Relaxed structures: Fm-3m GeTe(100) on Pnma PrScO3(101)

4 cells of GeTe(100) on 1 of PrScO3(101), with [01-1] along [010]; the film is strained by −4.0% and −4.4% in the plane and −0.2% along its normal. The learned potential PET-MAD placed the film on the substrate, for up to three pairs of terminations. DFT then relaxed up to 6 Å on each side of the interface, with the rest of the substrate held and the rest of the film rigid, and the same atoms of each slab alone.

The interface (32 Ge, 60 O, 20 Pr, 20 Sc and 32 Te atoms), relaxed in r2SCAN+rVV10:
164
Lattice="8.0379 0 0 0 8.0714 0 0 0 56" pbc="T T F"
O 4.135 5.457 6.874
O 7.903 5.454 6.873
O 2.01 7.694 6.908
Sc 4.035 7.48 7.008
Sc 8.022 7.479 7.008
Sc 0.097 3.513 7.121
Sc 3.92 3.512 7.12
O 4.249 1.53 7.242
O 7.807 1.53 7.243
O 2.009 3.425 7.536
O 6.029 7.508 7.543
Pr 2.009 1.236 8.81
Pr 2.015 5.55 8.85
Pr 6.028 1.5 8.973
O 4.566 3.711 8.959
O 7.487 3.71 8.959
Pr 6.033 5.697 9.037
O 0.374 7.226 9.01
O 3.644 7.232 9.01
O 6.028 7.763 10.503
O 0.466 1.474 10.639
O 3.552 1.475 10.639
O 2.008 4.044 10.673
Sc 4.06 3.476 10.99
Sc 7.995 3.475 10.989
Sc 4.044 7.553 11.03
Sc 8.013 7.551 11.03
O 6.027 2.903 11.285
O 4.425 5.516 11.357
O 7.631 5.515 11.356
O 2.01 7.264 11.56
Pr 2.01 1.362 12.735
Pr 2.01 5.289 12.848
O 0.442 3.15 13.014
O 3.577 3.15 13.014
O 4.461 7.986 13.005
O 7.596 7.986 13.005
Pr 6.028 5.848 13.17
Pr 6.028 1.703 13.283
O 6.028 3.872 14.458
O 0.442 5.628 14.626
O 3.577 5.628 14.626
O 2.01 0.143 14.754
Sc 0 3.62 15.026
Sc 4.019 3.62 15.026
Sc 0 7.655 15.026
Sc 4.019 7.655 15.026
O 6.028 7.097 15.297
O 4.461 1.611 15.426
O 7.596 1.611 15.426
O 2.01 3.367 15.593
Pr 2.01 5.537 16.769
Pr 2.01 1.392 16.882
O 4.461 4.089 17.038
O 7.596 4.089 17.038
O 0.442 7.325 17.047
O 3.577 7.325 17.047
Pr 6.028 1.95 17.203
Pr 6.028 5.877 17.316
O 6.028 8.046 18.491
O 0.442 1.731 18.659
O 3.577 1.731 18.659
O 2.01 4.317 18.787
Sc 0 3.758 19.059
Sc 4.019 3.758 19.059
Sc 0 7.794 19.059
Sc 4.019 7.794 19.059
O 6.028 3.2 19.331
O 4.461 5.785 19.459
O 7.596 5.785 19.459
O 2.01 7.542 19.627
Pr 2.01 1.658 20.766
Pr 2.01 5.565 20.905
O 4.45 0.193 21.06
O 7.606 0.193 21.06
O 0.438 3.443 21.089
O 3.583 3.442 21.089
Pr 6.028 6.066 21.23
Pr 6.028 1.979 21.365
O 6.029 4.105 22.569
O 0.488 5.891 22.709
O 3.534 5.891 22.707
O 2.009 0.488 22.785
Sc 0.038 3.894 23.143
Sc 3.983 3.894 23.144
Sc 0.006 7.911 23.078
Sc 4.012 7.91 23.078
O 6.029 7.341 23.293
O 4.457 1.881 23.554
O 7.6 1.882 23.553
O 2.01 3.575 23.795
Pr 2.01 1.413 24.939
Pr 2.007 5.776 24.892
O 0.553 7.599 25.019
O 3.462 7.597 25.017
O 4.504 4.434 25.092
O 7.559 4.436 25.091
Pr 6.029 2.515 25.222
Pr 6.029 6.254 25.319
O 6.02 0.386 26.32
Ge 6.006 0.328 28.102
Te 3.941 2.296 28.146
Te 0.039 2.298 28.156
Te 4.003 6.308 28.259
Te 8.013 6.304 28.27
Ge 1.973 0.21 28.52
Ge 1.984 4.295 28.51
Ge 5.989 4.259 28.539
Ge 4.032 6.312 31.149
Ge 3.984 2.233 31.211
Ge 8.013 2.236 31.213
Ge 7.965 6.308 31.156
Te 1.984 0.238 31.275
Te 1.986 4.281 31.287
Te 6.003 4.273 31.281
Te 6.005 0.242 31.405
Ge 1.988 0.239 34.239
Ge 6.007 0.239 34.239
Te 3.998 2.257 34.239
Te 8.017 2.257 34.239
Ge 1.988 4.275 34.239
Ge 6.007 4.275 34.239
Te 3.998 6.293 34.239
Te 8.017 6.293 34.239
Te 1.988 0.239 37.205
Te 6.007 0.239 37.205
Ge 3.998 2.257 37.205
Ge 8.017 2.257 37.205
Te 1.988 4.275 37.205
Te 6.007 4.275 37.205
Ge 3.998 6.293 37.205
Ge 8.017 6.293 37.205
Ge 1.988 0.239 40.17
Ge 6.007 0.239 40.17
Te 3.998 2.257 40.17
Te 8.017 2.257 40.17
Ge 1.988 4.275 40.17
Ge 6.007 4.275 40.17
Te 3.998 6.293 40.17
Te 8.017 6.293 40.17
Te 1.988 0.239 43.136
Te 6.007 0.239 43.136
Ge 3.998 2.257 43.136
Ge 8.017 2.257 43.136
Te 1.988 4.275 43.136
Te 6.007 4.275 43.136
Ge 3.998 6.293 43.136
Ge 8.017 6.293 43.136
Te 4.009 2.22 46.107
Te 8.028 2.22 46.107
Te 4.009 6.256 46.107
Te 8.028 6.256 46.107
Ge 1.975 0.262 46.266
Ge 5.994 0.262 46.266
Ge 1.975 4.298 46.266
Ge 5.994 4.298 46.266
Ge 3.976 2.342 48.883
Ge 7.995 2.342 48.883
Ge 3.976 6.378 48.883
Ge 7.995 6.378 48.883
Te 2.002 0.178 49.145
Te 6.021 0.178 49.145
Te 2.002 4.214 49.145
Te 6.021 4.214 49.145

The strained slab of Fm-3m GeTe(100) alone (32 Ge and 32 Te atoms), relaxed in r2SCAN+rVV10:
64
Lattice="8.0379 0 0 0 8.0714 0 0 0 34.56" pbc="T T F"
Te 3.995 2.245 6.746
Te 8.012 2.244 6.746
Te 3.993 6.279 6.746
Te 8.011 6.28 6.746
Ge 1.979 0.248 7.123
Ge 5.997 0.246 7.122
Ge 1.977 4.282 7.123
Ge 5.997 4.282 7.122
Ge 3.986 2.243 9.651
Ge 8.006 2.242 9.652
Ge 3.986 6.277 9.652
Ge 8.006 6.278 9.652
Te 1.982 0.207 9.886
Te 6 0.207 9.885
Te 1.981 4.243 9.886
Te 6.001 4.243 9.885
Ge 1.982 0.217 12.835
Ge 6.001 0.217 12.835
Te 3.991 2.235 12.835
Te 8.011 2.235 12.835
Ge 1.982 4.253 12.835
Ge 6.001 4.253 12.835
Te 3.991 6.271 12.835
Te 8.011 6.271 12.835
Te 1.982 0.217 15.801
Te 6.001 0.217 15.801
Ge 3.991 2.235 15.801
Ge 8.011 2.235 15.801
Te 1.982 4.253 15.801
Te 6.001 4.253 15.801
Ge 3.991 6.271 15.801
Ge 8.011 6.271 15.801
Ge 1.982 0.217 18.767
Ge 6.001 0.217 18.767
Te 3.991 2.235 18.767
Te 8.011 2.235 18.767
Ge 1.982 4.253 18.767
Ge 6.001 4.253 18.767
Te 3.991 6.271 18.767
Te 8.011 6.271 18.767
Te 1.982 0.217 21.732
Te 6.001 0.217 21.732
Ge 3.991 2.235 21.732
Ge 8.011 2.235 21.732
Te 1.982 4.253 21.732
Te 6.001 4.253 21.732
Ge 3.991 6.271 21.732
Ge 8.011 6.271 21.732
Te 4.003 2.199 24.703
Te 8.022 2.199 24.703
Te 4.003 6.234 24.703
Te 8.022 6.234 24.703
Ge 1.969 0.24 24.862
Ge 5.988 0.24 24.862
Ge 1.969 4.276 24.862
Ge 5.988 4.276 24.862
Ge 3.97 2.321 27.479
Ge 7.989 2.321 27.479
Ge 3.97 6.356 27.479
Ge 7.989 6.356 27.479
Te 1.996 0.157 27.741
Te 6.015 0.157 27.741
Te 1.996 4.193 27.741
Te 6.015 4.193 27.741

The interface (32 Ge, 60 O, 20 Pr, 20 Sc and 32 Te atoms), relaxed in r2SCAN+rVV10:
164
Lattice="8.0379 0 0 0 8.0714 0 0 0 57.6" pbc="T T F"
O 2.011 2.83 7.296
Pr 2.009 4.877 8.123
Pr 2.01 0.899 8.318
O 0.371 6.973 8.428
O 3.645 6.98 8.428
O 4.584 3.846 8.577
O 7.474 3.849 8.578
Pr 6.029 1.946 8.748
Pr 6.029 5.671 8.739
O 6.03 7.876 9.905
O 0.379 1.5 10.019
O 3.648 1.501 10.016
O 2.01 4.112 10.277
Sc 4.027 7.534 10.413
Sc 8.031 7.531 10.412
Sc 0.013 3.546 10.541
Sc 4.008 3.548 10.543
O 6.029 2.918 10.818
O 4.497 5.546 10.908
O 7.571 5.545 10.915
O 2.01 7.368 11.002
Pr 2.01 1.383 12.28
Pr 2.009 5.427 12.386
O 0.431 3.173 12.548
O 3.587 3.177 12.547
O 4.42 7.977 12.523
O 7.639 7.978 12.523
Pr 6.032 5.84 12.693
Pr 6.031 1.658 12.798
O 6.028 3.872 13.994
O 0.442 5.628 14.162
O 3.577 5.628 14.162
O 2.01 0.143 14.29
Sc 0 3.62 14.562
Sc 4.019 3.62 14.562
Sc 0 7.655 14.562
Sc 4.019 7.655 14.562
O 6.028 7.097 14.833
O 4.461 1.611 14.962
O 7.596 1.611 14.962
O 2.01 3.367 15.129
Pr 2.01 5.537 16.305
Pr 2.01 1.392 16.418
O 4.461 4.089 16.574
O 7.596 4.089 16.574
O 0.442 7.325 16.583
O 3.577 7.325 16.583
Pr 6.028 1.95 16.739
Pr 6.028 5.877 16.852
O 6.028 8.046 18.027
O 0.442 1.731 18.195
O 3.577 1.731 18.195
O 2.01 4.317 18.323
Sc 0 3.758 18.595
Sc 4.019 3.758 18.595
Sc 0 7.794 18.595
Sc 4.019 7.794 18.595
O 6.028 3.2 18.866
O 4.461 5.785 18.995
O 7.596 5.785 18.995
O 2.01 7.542 19.163
Pr 2.01 1.64 20.338
Pr 2.01 5.566 20.451
O 4.461 0.192 20.607
O 7.596 0.192 20.607
O 0.442 3.428 20.616
O 3.577 3.428 20.616
Pr 6.028 6.125 20.772
Pr 6.028 1.98 20.885
O 6.028 4.174 22.123
O 0.441 5.916 22.217
O 3.577 5.916 22.217
O 2.009 0.438 22.393
Sc 0.011 3.877 22.583
Sc 4.008 3.877 22.584
Sc 0.015 7.936 22.645
Sc 4.003 7.936 22.645
O 6.028 7.358 22.927
O 4.465 1.881 22.986
O 7.591 1.881 22.986
O 2.01 3.594 23.031
Pr 2.01 5.704 24.326
Pr 2.009 1.797 24.554
O 4.252 4.436 24.576
O 7.805 4.435 24.576
O 0.514 7.605 24.725
O 3.503 7.607 24.725
Pr 6.028 2.12 24.8
Pr 6.029 5.914 24.869
O 6.027 0.01 25.969
O 2.009 4.022 25.983
O 0.144 1.909 26.134
O 3.874 1.909 26.135
O 6.028 3.812 26.419
Sc 0.064 3.926 26.568
Sc 3.955 3.927 26.568
Sc 4.126 8.035 26.565
Sc 7.929 8.034 26.565
O 4.17 5.99 27.102
O 7.881 5.99 27.1
Te 2.005 0.058 28.812
Ge 4.011 6.063 29.012
Ge 8.035 6.063 29.011
Te 2.003 4.013 29.33
Te 6.022 0.015 29.358
Te 6.022 4.028 29.548
Ge 4.03 2.036 29.665
Ge 8.014 2.036 29.665
Te 4.006 2.006 32.447
Te 8.029 2.005 32.447
Ge 1.997 4.095 32.362
Ge 6.017 4.096 32.391
Ge 6.016 8.042 32.397
Te 4 6.049 32.481
Te 8.034 6.05 32.481
Ge 1.997 8.052 32.592
Ge 4.008 2.012 35.404
Ge 8.027 2.012 35.404
Te 1.999 4.029 35.404
Te 6.018 4.029 35.404
Ge 4.008 6.047 35.404
Ge 8.027 6.047 35.404
Te 1.999 8.065 35.404
Te 6.018 8.065 35.404
Te 4.008 2.012 38.37
Te 8.027 2.012 38.37
Ge 1.999 4.029 38.37
Ge 6.018 4.029 38.37
Te 4.008 6.047 38.37
Te 8.027 6.047 38.37
Ge 1.999 8.065 38.37
Ge 6.018 8.065 38.37
Ge 4.008 2.012 41.335
Ge 8.027 2.012 41.335
Te 1.999 4.029 41.335
Te 6.018 4.029 41.335
Ge 4.008 6.047 41.335
Ge 8.027 6.047 41.335
Te 1.999 8.065 41.335
Te 6.018 8.065 41.335
Te 4.008 2.012 44.301
Te 8.027 2.012 44.301
Ge 1.999 4.029 44.301
Ge 6.018 4.029 44.301
Te 4.008 6.047 44.301
Te 8.027 6.047 44.301
Ge 1.999 8.065 44.301
Ge 6.018 8.065 44.301
Te 2.011 3.993 47.272
Te 6.03 3.993 47.272
Te 2.011 8.028 47.272
Te 6.03 8.028 47.272
Ge 3.995 2.034 47.431
Ge 8.014 2.034 47.431
Ge 3.995 6.07 47.431
Ge 8.014 6.07 47.431
Ge 1.978 0.079 50.048
Ge 5.997 0.079 50.048
Ge 1.978 4.115 50.048
Ge 5.997 4.115 50.048
Te 0.004 1.951 50.31
Te 4.022 1.951 50.31
Te 0.004 5.987 50.31
Te 4.022 5.987 50.31

The interface (32 Ge, 60 O, 20 Pr, 20 Sc and 32 Te atoms), relaxed in r2SCAN+rVV10:
164
Lattice="8.0379 0 0 0 8.0714 0 0 0 57.6" pbc="T T F"
O 4.6 3.703 6.998
O 7.45 3.705 6.999
Pr 6.03 1.883 7.288
Pr 6.026 5.369 7.364
O 6.029 7.668 8.073
O 0.041 1.498 8.696
O 3.977 1.498 8.697
Sc 0.085 3.541 8.921
Sc 3.933 3.54 8.924
O 2.008 3.864 9.105
Sc 4.053 7.644 9.114
Sc 8.004 7.644 9.114
O 6.028 3.29 9.343
O 4.4 5.605 9.279
O 7.658 5.606 9.279
O 2.009 7.462 9.501
Pr 2.011 1.565 10.763
Pr 2.011 5.444 10.84
O 4.523 7.91 11.009
O 7.535 7.911 11.009
O 0.303 3.148 11.071
O 3.715 3.151 11.072
Pr 6.03 1.818 11.199
Pr 6.03 5.74 11.161
O 6.029 3.878 12.559
O 0.442 5.628 12.647
O 3.577 5.628 12.647
O 2.01 0.143 12.775
Sc 0 3.62 13.047
Sc 4.019 3.62 13.047
Sc 0 7.655 13.047
Sc 4.019 7.655 13.047
O 6.028 7.097 13.318
O 4.461 1.611 13.447
O 7.596 1.611 13.447
O 2.01 3.367 13.614
Pr 2.01 5.537 14.79
Pr 2.01 1.392 14.903
O 4.461 4.089 15.059
O 7.596 4.089 15.059
O 0.442 7.325 15.068
O 3.577 7.325 15.068
Pr 6.028 1.95 15.224
Pr 6.028 5.877 15.337
O 6.028 8.046 16.512
O 0.442 1.731 16.68
O 3.577 1.731 16.68
O 2.01 4.317 16.808
Sc 0 3.758 17.08
Sc 4.019 3.758 17.08
Sc 0 7.794 17.08
Sc 4.019 7.794 17.08
O 6.028 3.2 17.352
O 4.461 5.785 17.48
O 7.596 5.785 17.48
O 2.01 7.542 17.648
Pr 2.01 1.64 18.823
Pr 2.01 5.566 18.936
O 4.461 0.192 19.092
O 7.596 0.192 19.092
O 0.442 3.428 19.101
O 3.577 3.428 19.101
Pr 6.028 6.125 19.257
Pr 6.028 1.98 19.37
O 6.028 4.149 20.546
O 0.442 5.906 20.713
O 3.577 5.906 20.713
O 2.01 0.42 20.842
Sc 0 3.897 21.113
Sc 4.019 3.897 21.113
Sc 0 7.933 21.113
Sc 4.019 7.933 21.113
O 6.028 7.374 21.385
O 4.444 1.882 21.531
O 7.594 1.884 21.543
O 2.006 3.631 21.613
Pr 2.026 5.715 22.892
Pr 2.021 1.727 22.973
O 4.327 4.385 23.088
O 7.699 4.433 23.059
O 0.533 7.666 23.142
O 3.529 7.661 23.145
Pr 5.998 2.127 23.325
Pr 5.979 6.023 23.43
O 6.031 0.119 24.616
O 0.394 1.946 24.825
O 3.631 1.944 24.836
O 1.991 4.3 24.813
Sc 0.033 7.98 25.029
O 6.033 3.692 25.086
Sc 7.982 4.03 25.071
Sc 3.986 7.985 25.058
Sc 4.081 4.006 25.245
O 4.106 6.057 25.432
O 7.954 6.059 25.454
O 2.027 7.948 25.981
Pr 1.977 2.117 26.784
Pr 1.993 5.743 26.844
O 0.373 3.818 27.116
O 3.357 3.85 27.121
Ge 6.912 3.797 28.223
Te 4.355 1.76 29.6
Te 0.187 1.769 29.652
Te 0.19 5.731 29.727
Te 4.367 5.741 29.668
Ge 2.501 3.773 29.928
Ge 2.503 7.812 29.886
Ge 6.419 7.802 29.931
Ge 4.332 5.796 32.543
Ge 0.262 1.811 32.638
Ge 4.34 1.753 32.57
Ge 0.27 5.736 32.639
Te 2.279 3.76 32.663
Te 2.268 7.801 32.661
Te 6.299 7.802 32.673
Te 6.279 3.763 32.789
Te 0.245 1.753 35.654
Te 4.264 1.753 35.654
Ge 2.255 3.771 35.654
Ge 6.274 3.771 35.654
Te 0.245 5.789 35.654
Te 4.264 5.789 35.654
Ge 2.255 7.807 35.654
Ge 6.274 7.807 35.654
Ge 0.245 1.753 38.62
Ge 4.264 1.753 38.62
Te 2.255 3.771 38.62
Te 6.274 3.771 38.62
Ge 0.245 5.789 38.62
Ge 4.264 5.789 38.62
Te 2.255 7.807 38.62
Te 6.274 7.807 38.62
Te 0.245 1.753 41.585
Te 4.264 1.753 41.585
Ge 2.255 3.771 41.585
Ge 6.274 3.771 41.585
Te 0.245 5.789 41.585
Te 4.264 5.789 41.585
Ge 2.255 7.807 41.585
Ge 6.274 7.807 41.585
Ge 0.245 1.753 44.551
Ge 4.264 1.753 44.551
Te 2.255 3.771 44.551
Te 6.274 3.771 44.551
Ge 0.245 5.789 44.551
Ge 4.264 5.789 44.551
Te 2.255 7.807 44.551
Te 6.274 7.807 44.551
Te 0.257 1.716 47.522
Te 4.276 1.716 47.522
Te 0.257 5.752 47.522
Te 4.276 5.752 47.522
Ge 2.241 3.794 47.681
Ge 6.26 3.794 47.681
Ge 2.241 7.829 47.681
Ge 6.26 7.829 47.681
Ge 0.224 1.838 50.298
Ge 4.243 1.838 50.298
Ge 0.224 5.874 50.298
Ge 4.243 5.874 50.298
Te 2.269 3.71 50.56
Te 6.288 3.71 50.56
Te 2.269 7.746 50.56
Te 6.288 7.746 50.56
